Relaxed surfaces of NHfORb (P4/nmm)

Miller indices refer to the conventional cell with roughly a = 4.1 Å, c = 8.6 Å. A slab's termination, or an adsorbate's site, needn't be the most stable one. Unless it was free, the lattice is the bulk crystal's, which may come from another functional.

A (001) slab (4 Hf, 4 N, 4 O and 4 Rb atoms), relaxed in r2SCAN+rVV10:
16
Lattice="4.0735 0 0 0 4.0735 0 0 0 30.7572" pbc="T T F"
Rb 3.055 3.055 7.923
O 1.018 1.018 8.439
Hf 1.018 1.018 10.341
N 3.055 1.018 11.071
N 1.018 3.055 11.071
Hf 3.055 3.055 11.8
O 3.055 3.055 13.705
Rb 1.018 1.018 14.205
Rb 3.055 3.055 16.553
O 1.018 1.018 17.052
Hf 1.018 1.018 18.957
N 3.055 1.018 19.686
N 1.018 3.055 19.686
Hf 3.055 3.055 20.416
O 3.055 3.055 22.318
Rb 1.018 1.018 22.834

A (100) slab (6 Hf, 6 N, 6 O and 6 Rb atoms), relaxed in r2SCAN+rVV10:
24
Lattice="4.0735 0 0 0 8.6016 0 0 0 26.0837" pbc="T T F"
N 1.018 0.2 7.949
Rb 3.055 5.497 7.9
Hf 3.055 0.915 8.076
O 3.055 2.785 8.252
O 1.018 6.063 9.828
Hf 1.018 7.977 9.92
N 3.055 0.134 9.983
Rb 1.018 3.214 10.092
Rb 3.055 5.5 11.941
N 1.018 0.023 12.012
Hf 3.055 0.763 12.062
O 3.055 2.66 12.158
O 1.018 5.942 13.926
Hf 1.018 7.839 14.022
Rb 1.018 3.102 14.143
N 3.055 8.579 14.071
Rb 3.055 5.387 15.991
N 1.018 8.468 16.1
Hf 3.055 0.625 16.164
O 3.055 2.538 16.256
O 1.018 5.817 17.831
Hf 1.018 7.686 18.008
N 3.055 8.402 18.135
Rb 1.018 3.104 18.183

A (201) slab (12 Hf, 12 N, 12 O and 12 Rb atoms), relaxed in r2SCAN+rVV10:
48
Lattice="4.0735 0 0 0 17.6789 0 0 0 28.3322" pbc="T T F"
Rb 3.055 2.282 8.081
O 3.055 4.839 8.926
Hf 3.055 6.708 9.148
N 1.018 7.429 9.174
N 3.055 16.396 9.177
Hf 1.018 16.981 9.415
O 1.018 1.217 9.634
Rb 3.055 10.757 9.856
Rb 1.018 4.001 10.621
O 3.055 13.319 10.805
Hf 3.055 15.196 11.003
N 3.055 7.068 11.172
N 1.018 15.99 11.193
Hf 1.018 7.823 11.274
O 1.018 9.711 11.609
Rb 3.055 1.3 11.857
Rb 1.018 12.464 12.497
O 3.055 4.096 12.706
Hf 3.055 5.969 13.043
N 1.018 6.701 13.158
N 3.055 15.546 13.16
Hf 1.018 16.26 13.337
O 1.018 0.451 13.697
Rb 3.055 9.798 13.791
Rb 1.018 3.188 14.541
O 3.055 12.535 14.635
Hf 3.055 14.405 14.995
N 3.055 6.285 15.174
N 1.018 15.119 15.172
Hf 1.018 7.017 15.289
O 1.018 8.89 15.627
Rb 3.055 0.521 15.835
Rb 1.018 11.686 16.476
O 3.055 3.275 16.723
Hf 3.055 5.163 17.058
N 3.055 14.675 17.14
N 1.018 5.918 17.16
Hf 1.018 15.468 17.329
O 1.018 17.346 17.527
Rb 3.055 8.984 17.712
Rb 1.018 2.229 18.476
O 3.055 11.769 18.699
Hf 3.055 13.683 18.918
N 3.055 5.557 19.158
Hf 1.018 6.278 19.184
N 1.018 14.269 19.155
O 1.018 8.147 19.406
Rb 1.018 10.704 20.252

A (212) slab (14 Hf, 14 N, 14 O and 14 Rb atoms), relaxed in r2SCAN+rVV10:
56
Lattice="9.1086 0 0 1.8217 9.3414 0 0 0 27.9141" pbc="T T F"
Hf 8.341 0.031 8.052
Rb 7.665 6.518 8.192
N 6.626 0.892 8.473
O 10.21 7.547 8.578
O 7.836 4.109 9.3
N 0.212 1.074 9.362
Rb 1.441 4.71 9.679
Hf 4.971 0.652 9.756
Rb 3.932 7.368 9.764
Hf 7.675 2.33 9.937
N 3.212 1.618 10.186
O 6.694 8.149 10.29
O 4.016 4.804 10.945
N 5.901 1.887 11.086
Hf 1.385 1.275 11.176
Rb 9.541 8.064 11.411
Rb 6.777 5.56 11.51
Hf 4.05 3.009 11.596
N 8.637 2.337 11.83
O 3.203 8.872 11.957
O 9.592 5.435 12.463
N 2.261 2.635 12.697
Hf 6.838 1.989 13.013
Rb 5.883 8.805 13.09
Hf 9.578 3.684 13.219
Rb 3.149 6.261 13.23
N 5.005 3.009 13.546
O 6.848 0.224 13.731
O 5.904 6.171 14.183
N 7.747 3.386 14.368
Rb 0.495 0.134 14.684
Hf 3.174 2.711 14.695
Rb 8.69 6.931 14.824
Hf 5.914 4.406 14.901
N 1.383 3.76 15.217
O 3.16 0.96 15.451
O 2.262 6.864 15.957
N 4.115 4.058 16.084
Hf 8.702 3.386 16.318
Rb 5.975 0.835 16.405
Rb 5.033 7.672 16.503
Hf 2.258 5.12 16.738
N 6.851 4.508 16.829
O 8.736 1.591 16.969
O 7.879 7.587 17.624
N 9.54 4.777 17.728
Hf 5.077 4.064 17.977
Rb 10.642 8.368 18.15
Rb 2.202 1.685 18.235
Hf 7.781 5.743 18.158
O 4.916 2.286 18.614
N 3.432 5.32 18.553
O 4.363 8.189 19.336
N 6.126 5.502 19.441
Rb 6.909 9.218 19.722
Hf 4.411 6.364 19.862

A (101) slab (6 Hf, 6 N, 6 O and 6 Rb atoms), relaxed in r2SCAN+rVV10:
24
Lattice="4.0735 0 0 0 9.5174 0 0 0 26.1079" pbc="T T F"
Rb 3.055 1.542 8.064
N 3.055 7.263 8.411
Hf 1.018 7.798 8.763
O 1.018 0.112 9.364
O 3.055 3.904 9.373
Hf 3.055 5.708 9.943
N 1.018 6.45 10.295
Rb 1.018 2.696 10.859
Rb 3.055 9.25 11.554
N 3.055 5.589 12.123
Hf 1.018 6.25 12.445
O 3.055 2.315 12.911
O 1.018 8.002 13.197
Hf 3.055 4.067 13.663
N 1.018 4.728 13.985
Rb 1.018 1.067 14.553
Rb 3.055 7.621 15.249
N 3.055 3.867 15.813
Hf 1.018 4.609 16.165
O 3.055 0.688 16.744
O 1.018 6.413 16.735
Hf 3.055 2.519 17.345
N 1.018 3.054 17.697
Rb 1.018 8.776 18.044

A (313) slab (18 Hf, 18 N, 18 O and 18 Rb atoms), relaxed in r2SCAN+rVV10:
72
Lattice="9.5174 0 0 -1.7435 12.763 0 0 0 27.4366" pbc="T T F"
Rb -0.118 10.944 8.095
Hf 7.867 0.063 8.168
N 5.632 10.932 8.385
O 0.126 0.416 8.741
Rb -0.097 7.057 9.316
O 2.225 11.42 9.268
Hf 6.154 9.173 9.433
N 6.639 0.668 9.543
N 5.548 7.196 9.61
Rb 2.876 1.184 9.92
Hf 4.007 11.506 9.909
O 7.979 9.369 10.008
Rb -0.229 3.101 10.256
Hf 6.133 5.418 10.579
O 2.202 7.475 10.585
N 5.545 3.431 10.757
N 4.767 9.689 10.837
O 7.973 5.572 11.136
Hf 4.003 7.654 11.127
Rb 0.978 9.896 11.331
Rb 7.519 12.085 11.443
Hf 6.243 1.578 11.48
O 2.286 3.487 11.546
N 3.853 12.211 11.897
N 4.784 5.857 12.054
Hf 4.04 3.781 12.245
O 7.963 1.804 12.278
O 0.59 12.506 12.539
Rb 1.016 5.866 12.561
Rb 7.519 8.122 12.683
Hf 4.514 10.373 12.87
N 4.76 1.95 13.089
N 3.892 8.32 13.181
Hf 2.32 12.704 13.317
O 6.254 10.625 13.606
Rb 1.031 2.104 13.656
Rb 7.543 4.268 13.781
O 0.576 8.51 13.83
Hf 4.51 6.431 14.12
N 3.814 4.421 14.347
N 2.939 10.815 14.255
Hf 2.316 8.762 14.567
Rb -0.689 11.013 14.754
Rb 7.557 0.506 14.875
O 6.24 6.629 14.897
Hf 4.533 2.59 15.191
O 0.611 4.567 15.159
N 3.79 0.515 15.382
N 2.977 6.924 15.539
O 6.288 2.885 15.89
Hf 2.331 4.793 15.957
Rb -0.689 7.05 15.993
Rb 5.852 9.239 16.106
O 0.6 0.8 16.301
Hf 2.828 11.481 16.309
N 2.063 9.446 16.6
N 3.029 2.94 16.679
Hf 2.441 0.954 16.857
O 4.628 11.66 16.852
Rb 8.803 3.271 17.18
O -1.149 9.766 17.429
Rb 5.698 5.188 17.516
Hf 2.824 7.629 17.527
N 1.282 11.939 17.826
N 1.935 5.704 17.894
Hf 0.676 9.962 18.003
Rb 6.927 12.078 18.121
O 4.606 7.715 18.168
O 8.448 5.955 18.696
N 1.199 8.203 19.052
Hf 0.707 6.308 19.269
Rb 6.949 8.191 19.342

A (111) slab (8 Hf, 8 N, 8 O and 8 Rb atoms), relaxed in r2SCAN+rVV10:
32
Lattice="5.7608 0 0 2.8804 9.0711 0 0 0 26.3639" pbc="T T F"
Hf 5.761 0.102 8.147
O 5.761 1.957 8.558
Rb 2.88 2.503 8.805
N 4.265 8.262 9.151
N 7.257 8.262 9.151
Rb 5.761 4.817 9.356
O 2.88 5.176 9.673
Hf 2.88 6.994 10.275
Hf 5.761 8.431 10.64
O 2.88 1.158 11.277
Rb 5.761 1.588 11.486
N 4.326 7.251 11.821
N 7.196 7.251 11.821
Rb 2.88 3.837 12.224
O 5.761 4.308 12.276
Hf 5.761 6.105 12.919
Hf 2.88 7.464 13.445
O 5.761 0.19 14.088
Rb 2.88 0.661 14.14
N 4.315 6.318 14.543
N 7.206 6.318 14.543
Rb 5.761 2.91 14.878
O 2.88 3.34 15.087
Hf 2.88 5.138 15.724
Hf 5.761 6.575 16.089
O 5.761 8.393 16.691
Rb 2.88 8.752 17.008
N 4.377 5.307 17.212
N 7.145 5.307 17.212
Rb 2.88 1.995 17.559
O 5.761 2.541 17.805
Hf 5.761 4.396 18.217

A (223) slab (18 Hf, 18 N, 18 O and 18 Rb atoms), relaxed in r2SCAN+rVV10:
72
Lattice="5.7608 0 0 2.8804 19.2515 0 0 0 28.1174" pbc="T T F"
Hf 2.88 19.175 8.157
Rb 5.761 14.894 8.731
O 5.761 1.705 8.808
N 4.271 18.155 9.045
N 7.251 18.155 9.045
Rb 2.88 2.141 9.146
O 2.88 15.067 9.079
Hf 2.88 8.762 9.368
Rb 5.761 4.362 9.984
O 2.88 10.536 10.032
Hf 2.88 16.74 9.968
N 1.494 7.737 10.252
N 4.267 7.737 10.252
O 2.88 4.627 10.376
Rb 5.761 11.055 10.362
Hf 5.761 18.082 10.556
Hf 2.88 6.346 11.211
Rb 2.88 13.21 11.182
O 2.88 0.5 11.468
O 5.761 13.733 11.477
N 4.333 16.731 11.532
N 7.188 16.731 11.532
Rb 5.761 0.883 11.678
Hf 5.761 7.72 11.753
Hf 5.761 15.398 12.428
O 5.761 9.428 12.607
Rb 2.88 2.981 12.736
O 5.761 3.426 12.826
N 1.434 6.402 12.777
N 4.327 6.402 12.777
Rb 2.88 9.801 12.898
Hf 2.88 16.687 13.149
Hf 5.761 5.114 13.707
Rb 5.761 11.972 13.902
O 2.88 18.369 14.044
O 2.88 12.376 14.073
N 4.327 15.373 14.059
N 7.195 15.373 14.059
Rb 5.761 18.774 14.215
Hf 2.88 6.38 14.411
Hf 2.88 14.059 14.968
Rb 5.761 1.693 15.219
N 1.447 5.092 15.341
N 4.314 5.092 15.341
O 2.88 8.068 15.291
Rb 5.761 8.513 15.381
O 2.88 2.067 15.51
Hf 5.761 15.348 15.689
Hf 2.88 3.774 16.364
Rb 2.88 10.611 16.44
O 5.761 10.994 16.649
N 4.333 14.014 16.585
N 7.188 14.014 16.585
O 5.761 17.013 16.641
Hf 5.761 5.148 16.907
Rb 2.88 17.535 16.935
Hf 5.761 12.664 17.562
O 5.761 6.867 17.741
Rb 2.88 0.439 17.755
N 1.387 3.757 17.865
N 4.374 3.757 17.865
O 5.761 0.958 18.085
Rb 2.88 7.132 18.134
Hf 2.88 14.006 18.149
Hf 5.761 2.732 18.75
Rb 5.761 9.353 18.971
O 2.88 15.678 19.038
N 4.271 12.59 19.072
N 7.251 12.59 19.072
O 2.88 9.789 19.309
Rb 5.761 15.851 19.386
Hf 2.88 11.57 19.96

A (112) slab (10 Hf, 10 N, 10 O and 10 Rb atoms), relaxed in r2SCAN+rVV10:
40
Lattice="5.7608 0 0 0 10.3525 0 0 0 27.0576" pbc="T T F"
Hf 0 9.98 8.09
Rb 2.88 5.687 8.174
O 0 5.809 8.547
N 1.392 8.87 8.859
N 4.368 8.87 8.859
O 0 1.306 8.961
Rb 2.88 1.727 9.363
Hf 0 7.367 9.621
Rb 0 3.751 10.438
Hf 2.88 8.637 10.355
O 2.88 4.22 10.778
N 1.453 7.188 11.176
N 4.307 7.188 11.176
O 2.88 10.205 11.441
Rb 0 0.186 11.724
Hf 2.88 5.761 11.914
Hf 0 6.952 12.775
Rb 2.88 2.198 12.998
O 0 2.569 13.203
N 1.446 5.544 13.529
N 4.315 5.544 13.529
O 0 8.519 13.855
Rb 2.88 8.89 14.059
Hf 0 4.136 14.283
Hf 2.88 5.327 15.144
Rb 0 0.55 15.334
O 2.88 0.883 15.617
N 1.453 3.9 15.882
N 4.307 3.9 15.882
O 2.88 6.868 16.28
Rb 0 7.337 16.619
Hf 2.88 2.451 16.703
Hf 0 3.721 17.436
Rb 2.88 9.361 17.695
O 0 9.782 18.096
N 1.392 2.218 18.199
N 4.368 2.218 18.199
O 0 5.279 18.511
Rb 2.88 5.401 18.884
Hf 0 1.108 18.967

A (221) slab (16 Hf, 16 N, 16 O and 16 Rb atoms), relaxed in r2SCAN+rVV10:
64
Lattice="5.7608 0 0 2.8804 17.4426 0 0 0 27.2634" pbc="T T F"
N 7.171 16.844 8.22
Hf 5.714 8.809 8.261
O 5.675 10.703 8.378
Rb 2.804 11.214 8.494
Rb 5.662 13.566 8.709
O 2.688 13.941 9.098
N 1.354 8.138 9.42
N 4.345 8.054 9.406
Hf 2.686 15.836 9.353
Hf 3.039 0.058 9.613
Rb 5.828 2.447 9.732
O 3.036 1.941 9.934
Rb 2.912 4.79 10.09
O 5.783 5.149 10.416
Hf 5.757 7.033 10.726
N 4.309 16.479 10.652
Hf 2.871 8.496 10.859
N 7.19 16.455 10.904
O 2.884 10.371 11.204
Rb 5.753 10.801 11.321
Rb 2.852 13.068 11.767
O 5.732 13.631 11.776
Hf 5.73 15.493 12.102
N 1.444 7.528 12.213
N 4.315 7.532 12.213
Hf 2.903 16.985 12.336
O 5.783 1.412 12.608
Rb 2.905 1.995 12.735
Rb 5.767 4.239 13.1
O 2.884 4.708 13.156
Hf 2.881 6.585 13.486
N 4.32 16.024 13.609
N 7.201 16.007 13.654
Hf 5.76 8.004 13.778
O 5.757 9.88 14.107
Rb 2.874 10.349 14.164
Rb 5.736 12.594 14.529
O 2.858 13.177 14.655
Hf 2.858 15.046 14.928
N 4.326 7.057 15.05
N 1.436 7.061 15.051
Hf 5.792 16.538 15.161
O 2.909 0.958 15.488
Rb 5.789 1.521 15.497
Rb 2.888 3.788 15.943
O 5.757 4.218 16.059
Hf 5.77 6.093 16.405
N 4.331 15.576 16.359
Hf 2.884 7.556 16.538
N 7.212 15.553 16.611
O 2.858 9.44 16.847
Rb 5.729 9.799 17.173
O 5.605 12.648 17.33
Rb 2.813 12.141 17.531
Hf 5.602 14.531 17.65
N 1.526 6.45 17.843
N 4.296 6.535 17.857
Hf 3.075 16.195 17.91
O 0.193 0.648 18.165
Rb 2.979 1.022 18.555
Rb 5.838 3.375 18.77
O 2.966 3.886 18.885
Hf 2.927 5.78 19.002
N 4.351 15.188 19.043
